Relaxed point defects in Ge2N2O (Cmc21)

Each is one defect in a periodic cell, named by the atoms that it adds and removes. Nearby atoms may have rearranged, and its site needn't be the most stable one. Unless it was free, the lattice is the bulk crystal's, which may come from another functional.

One interstitial H atom (Ge24HN24O12, charge +1), loosely relaxed in r2SCAN+rVV10:
61
Lattice="-4.6447 -8.6069 0 0 0 -10.2113 9.2894 0 -5.1056" pbc="T T T"
N 6.506 -3.619 -14.531
O 4.629 -7.173 -14.327
Ge 3.03 -7.707 -13.761
Ge 6.224 -1.971 -13.765
N 2.782 -7.849 -11.954
N 1.858 -4.981 -11.957
N 2.796 -2.118 -11.973
N 6.493 -2.124 -11.961
O -0.022 -7.232 -11.717
O 4.652 -4.382 -11.707
Ge -1.621 -6.636 -11.229
Ge 1.578 -6.648 -11.233
Ge 3.053 -3.784 -11.224
Ge 6.257 -3.797 -11.228
Ge 1.635 -0.912 -11.225
Ge 7.677 -0.922 -11.233
N -1.872 -6.49 -9.422
N 1.823 -6.507 -9.411
N 2.801 -3.635 -9.414
N 6.509 -3.633 -9.42
N 1.865 -0.767 -9.42
N 7.439 -0.765 -9.41
O -0.002 -4.244 -9.158
O 4.653 -7.069 -9.089
O 4.649 -1.371 -9.146
Ge 3.044 -7.691 -8.753
Ge -3.041 -7.705 -8.688
Ge -1.608 -4.827 -8.678
Ge 1.602 -4.82 -8.683
Ge 3.044 -1.966 -8.673
Ge 6.247 -1.973 -8.685
N -2.795 -7.851 -6.878
N -1.835 -4.987 -6.865
N 1.871 -4.981 -6.874
N 2.789 -2.107 -6.863
N 6.483 -2.094 -6.866
N 2.902 -7.787 -6.821
O 0.017 -7.279 -6.604
O 4.636 -4.377 -6.59
O -0.006 -1.494 -6.604
H 3.805 -7.337 -6.507
Ge -1.608 -6.66 -6.136
Ge 1.546 -6.589 -6.081
Ge 3.037 -3.764 -6.115
Ge 6.24 -3.78 -6.123
Ge 7.699 -0.989 -6.077
Ge 1.6 -0.911 -6.129
N -1.847 -6.502 -4.325
N 1.869 -6.486 -4.297
N 2.788 -3.626 -4.308
N 1.843 -0.76 -4.317
N 7.407 -0.762 -4.298
O 0.005 -4.257 -4.055
O 4.633 -1.367 -4.045
Ge -3.019 -7.703 -3.575
Ge -1.6 -4.835 -3.574
Ge 3.03 -1.959 -3.572
Ge 1.609 -4.814 -3.549
N -2.825 -7.835 -1.752
N -1.862 -4.971 -1.765
O 0.012 -1.47 -1.504

One interstitial H atom (Ge24HN24O12, charge -1), relaxed in r2SCAN+rVV10:
61
Lattice="-4.6447 -8.6069 0 0 0 -10.2113 9.2894 0 -5.1056" pbc="T T T"
N 6.416 -3.639 -14.563
N 7.431 -0.757 -14.516
O 4.642 -7.168 -14.213
Ge 3.008 -7.695 -13.768
Ge 6.225 -1.958 -13.807
N 2.759 -7.844 -11.961
N 1.854 -4.975 -11.956
N 6.501 -2.129 -11.999
N 2.842 -2.1 -11.945
O -0.013 -7.23 -11.674
O 4.636 -4.389 -11.63
Ge -1.619 -6.64 -11.21
Ge 1.593 -6.633 -11.211
Ge 3.026 -3.772 -11.199
Ge 6.252 -3.779 -11.222
Ge 1.688 -0.906 -11.173
Ge 7.657 -0.906 -11.229
N -1.897 -6.514 -9.403
N 1.823 -6.48 -9.404
N 2.72 -3.627 -9.407
N 6.58 -3.59 -9.44
N 1.913 -0.791 -9.366
N 7.393 -0.726 -9.428
O -0.077 -4.261 -9.195
O 4.626 -7.093 -9.112
O 4.637 -1.415 -9.103
Ge 3.009 -7.677 -8.668
Ge -1.679 -4.838 -8.691
Ge 1.534 -4.81 -8.655
Ge -3.038 -7.75 -8.633
Ge 6.259 -1.958 -8.65
Ge 3.056 -2.03 -8.549
O 4.753 -3.866 -7.083
N 2.796 -7.807 -6.852
N -1.901 -5.013 -6.88
N 1.744 -4.954 -6.858
N 6.664 -2.066 -6.879
N -2.789 -7.91 -6.829
N 2.747 -2.25 -6.773
O -0.031 -1.492 -6.582
O -0.018 -7.277 -6.549
Ge 6.278 -3.714 -6.193
Ge -1.63 -6.677 -6.115
Ge 1.581 -6.625 -6.115
Ge 3.232 -4.074 -6.061
Ge 1.612 -1.003 -6.094
Ge 7.762 -0.85 -6.107
H 3.88 -5.408 -5.54
N -1.89 -6.493 -4.309
N 1.806 -6.507 -4.286
N 2.768 -3.59 -4.281
N 1.825 -0.76 -4.283
O 0.008 -4.254 -4.021
O 4.626 -1.321 -4.013
Ge -3.058 -7.704 -3.555
Ge -1.597 -4.836 -3.568
Ge 1.63 -4.813 -3.559
Ge 3.023 -1.956 -3.56
N -1.853 -4.983 -1.755
N -2.776 -7.85 -1.744
O 0.074 -1.455 -1.445

One interstitial H atom (Ge24HN24O12, atomic moments summing to 0.6 μB), loosely relaxed in r2SCAN+rVV10:
61
Lattice="-4.6447 -8.6069 0 0 0 -10.2113 9.2894 0 -5.1056" pbc="T T T"
N 6.478 -3.631 -14.527
N 7.43 -0.761 -14.517
O 4.637 -7.135 -14.227
Ge 3.018 -7.707 -13.763
Ge 6.243 -1.961 -13.78
N 2.779 -7.846 -11.956
N 1.857 -4.978 -11.963
N 2.797 -2.105 -11.965
N 6.499 -2.114 -11.972
O -0.004 -7.23 -11.692
O 4.64 -4.364 -11.689
Ge -1.609 -6.64 -11.222
Ge 1.601 -6.641 -11.216
Ge 3.034 -3.772 -11.22
Ge 6.248 -3.776 -11.222
Ge 1.623 -0.903 -11.217
Ge 7.673 -0.908 -11.22
N -1.875 -6.493 -9.414
N 1.846 -6.487 -9.408
N 2.77 -3.623 -9.415
N 6.515 -3.614 -9.418
N 1.865 -0.761 -9.409
N 7.419 -0.745 -9.414
O -0.02 -4.242 -9.15
O 4.636 -7.105 -9.135
O 4.64 -1.376 -9.127
Ge -3.033 -7.71 -8.661
Ge 3.028 -7.689 -8.668
Ge -1.624 -4.83 -8.67
Ge 1.589 -4.819 -8.67
Ge 3.036 -1.969 -8.651
Ge 6.251 -1.953 -8.667
N -2.784 -7.86 -6.855
N 2.788 -7.832 -6.855
N -1.869 -4.985 -6.861
N 1.834 -4.972 -6.86
N 6.537 -2.089 -6.865
N 2.769 -2.128 -6.849
O 4.678 -4.226 -6.743
O -0.006 -7.236 -6.582
O -0.012 -1.491 -6.586
Ge -1.613 -6.65 -6.114
Ge 1.598 -6.64 -6.112
Ge 3.058 -3.808 -6.112
Ge 6.28 -3.749 -6.134
Ge 1.601 -0.921 -6.111
Ge 7.701 -0.888 -6.114
H 3.876 -5.655 -5.351
N -1.87 -6.489 -4.306
N 1.824 -6.508 -4.29
N 2.783 -3.619 -4.303
N 1.851 -0.753 -4.303
O 0.001 -4.241 -4.04
O 4.64 -1.368 -4.041
Ge -3.046 -7.694 -3.562
Ge -1.606 -4.825 -3.567
Ge 1.604 -4.826 -3.559
Ge 3.034 -1.953 -3.565
N -2.788 -7.842 -1.753
N -1.844 -4.972 -1.754
O 0.014 -1.479 -1.48

One interstitial H atom (Ge24HN24O12, charge +1), loosely relaxed in HSE06:
61
Lattice="-4.6447 -8.6069 0 0 0 -10.2113 9.2894 0 -5.1056" pbc="T T T"
N 6.538 -3.609 -14.543
O 4.63 -7.207 -14.303
Ge 3.023 -7.713 -13.762
Ge 6.231 -1.98 -13.765
N 2.755 -7.858 -11.967
N 1.89 -4.991 -11.969
N 2.761 -2.13 -11.984
N 6.525 -2.131 -11.973
O -0.016 -7.193 -11.692
O 4.652 -4.342 -11.684
Ge -1.624 -6.63 -11.228
Ge 1.592 -6.639 -11.232
Ge 3.044 -3.776 -11.223
Ge 6.265 -3.788 -11.23
Ge 1.645 -0.903 -11.223
Ge 7.669 -0.913 -11.232
N -1.903 -6.478 -9.434
N 1.86 -6.494 -9.423
N 2.769 -3.623 -9.425
N 6.541 -3.622 -9.434
N 1.9 -0.753 -9.431
N 7.405 -0.755 -9.421
O 4.655 -7.111 -9.064
O -0.002 -4.282 -9.135
O 4.648 -1.41 -9.121
Ge 3.039 -7.699 -8.753
Ge -3.033 -7.711 -8.689
Ge -1.616 -4.833 -8.678
Ge 1.61 -4.827 -8.682
Ge 3.036 -1.973 -8.671
Ge 6.254 -1.983 -8.685
N -2.764 -7.86 -6.89
N -1.867 -4.998 -6.877
N 1.898 -4.99 -6.883
N 2.755 -2.119 -6.875
N 6.516 -2.104 -6.878
N 2.883 -7.792 -6.828
O 0.018 -7.244 -6.582
O 4.635 -4.339 -6.565
O -0.007 -1.454 -6.578
H 3.764 -7.361 -6.531
Ge -1.615 -6.653 -6.137
Ge 1.554 -6.577 -6.079
Ge 3.027 -3.757 -6.115
Ge 6.248 -3.774 -6.123
Ge 7.692 -0.983 -6.074
Ge 1.608 -0.902 -6.128
N -1.875 -6.492 -4.337
N 1.9 -6.474 -4.308
N 2.753 -3.615 -4.32
N 7.371 -0.75 -4.311
N 1.876 -0.749 -4.328
O 0.004 -4.297 -4.032
O 4.632 -1.409 -4.022
Ge -3.006 -7.71 -3.575
Ge -1.611 -4.843 -3.574
Ge 3.02 -1.968 -3.571
Ge 1.615 -4.821 -3.549
N -2.782 -7.848 -1.766
N -1.896 -4.984 -1.777
O 0.013 -1.427 -1.477

One interstitial H atom (Ge24HN24O12, atomic moments summing to 0.7 μB), loosely relaxed in HSE06:
61
Lattice="-4.6447 -8.6069 0 0 0 -10.2113 9.2894 0 -5.1056" pbc="T T T"
N 6.529 -3.62 -14.543
N 7.424 -0.807 -14.44
O 4.603 -7.195 -14.263
Ge 2.983 -7.723 -13.754
Ge 6.253 -2.004 -13.724
N 2.706 -7.866 -11.971
N 1.865 -4.98 -11.959
N 2.751 -2.126 -11.991
N 6.525 -2.139 -11.938
O -0.048 -7.192 -11.698
O 4.633 -4.317 -11.673
Ge -1.664 -6.633 -11.26
Ge 1.614 -0.894 -11.263
Ge 1.568 -6.64 -11.221
Ge 3.017 -3.772 -11.209
Ge 6.25 -3.784 -11.199
Ge 7.666 -0.896 -11.202
O 4.833 -7.222 -9.664
N -1.944 -6.477 -9.463
N 1.906 -0.737 -9.469
N 1.89 -6.497 -9.441
N 2.748 -3.618 -9.414
N 6.533 -3.608 -9.408
N 7.425 -0.702 -9.41
O -0.01 -4.303 -9.105
O 4.649 -1.415 -9.115
Ge 3.267 -7.594 -8.768
Ge -3.051 -7.715 -8.695
Ge 1.612 -4.864 -8.678
Ge -1.633 -4.848 -8.683
Ge 3.029 -1.963 -8.683
Ge 6.285 -1.925 -8.683
N -2.717 -7.883 -6.916
N -1.904 -5.001 -6.882
N 1.885 -5.008 -6.869
N 2.737 -2.131 -6.889
N 6.506 -2.095 -6.866
N 2.838 -7.831 -6.609
O 0.008 -7.221 -6.615
O 4.628 -4.34 -6.564
O -0.011 -1.435 -6.59
H 3.724 -7.387 -6.357
Ge -1.612 -6.647 -6.144
Ge 3.011 -3.769 -6.124
Ge 6.239 -3.761 -6.129
Ge 1.606 -0.902 -6.131
Ge 1.547 -6.605 -6.049
Ge 7.671 -0.985 -6.018
N -1.773 -6.487 -4.329
N 1.832 -6.476 -4.261
N 2.774 -3.633 -4.32
N 1.94 -0.762 -4.345
O 0.011 -4.217 -4.002
O 4.663 -1.422 -4.005
Ge -2.992 -7.697 -3.665
Ge -1.593 -4.821 -3.575
Ge 3.049 -1.984 -3.575
Ge 1.609 -4.81 -3.536
N -2.845 -7.83 -1.826
N -1.906 -4.975 -1.783
O -0.012 -1.473 -1.437

One interstitial H atom (Ge24HN24O12, charge -1), loosely relaxed in HSE06:
61
Lattice="-4.6447 -8.6069 0 0 0 -10.2113 9.2894 0 -5.1056" pbc="T T T"
N 6.446 -3.628 -14.573
O 4.642 -7.215 -14.187
Ge 2.999 -7.704 -13.767
Ge 6.234 -1.966 -13.805
N 2.728 -7.857 -11.972
N 1.885 -4.986 -11.969
N 2.809 -2.11 -11.955
N 6.53 -2.137 -12.009
O -0.013 -7.185 -11.651
O 4.638 -4.342 -11.606
Ge -1.63 -6.631 -11.212
Ge 1.603 -6.626 -11.214
Ge 3.016 -3.764 -11.2
Ge 6.262 -3.771 -11.222
Ge 1.696 -0.897 -11.174
Ge 7.648 -0.9 -11.226
N -1.927 -6.504 -9.417
N 1.854 -6.471 -9.418
N 2.694 -3.616 -9.419
N 6.603 -3.585 -9.449
N 1.946 -0.78 -9.378
N 7.361 -0.718 -9.437
O -0.076 -4.303 -9.176
O 4.625 -7.139 -9.087
O 4.638 -1.454 -9.08
Ge 2.997 -7.686 -8.667
Ge -1.687 -4.846 -8.694
Ge 1.545 -4.817 -8.66
Ge 6.266 -1.969 -8.651
Ge -3.026 -7.757 -8.635
Ge 3.048 -2.036 -8.55
O 4.751 -3.83 -7.048
N 2.765 -7.822 -6.862
N -1.931 -5.021 -6.894
N 1.771 -4.965 -6.877
N 6.698 -2.082 -6.894
N -2.758 -7.918 -6.842
N 2.72 -2.258 -6.786
O -0.029 -1.444 -6.557
O -0.017 -7.228 -6.528
Ge 6.286 -3.71 -6.192
Ge -1.639 -6.667 -6.118
Ge 1.595 -6.614 -6.116
Ge 3.221 -4.067 -6.059
Ge 1.625 -0.994 -6.097
Ge 7.748 -0.847 -6.106
H 3.887 -5.384 -5.525
N -1.92 -6.485 -4.323
N 1.836 -6.499 -4.298
N 2.737 -3.581 -4.293
N 1.855 -0.749 -4.297
N 7.401 -0.748 -4.315
O 0.005 -4.302 -3.995
O 4.625 -1.367 -3.991
Ge -3.048 -7.712 -3.555
Ge -1.61 -4.846 -3.569
Ge 1.639 -4.821 -3.562
Ge 3.011 -1.965 -3.559
N -2.744 -7.86 -1.757
N -1.886 -4.993 -1.769
O 0.072 -1.411 -1.416
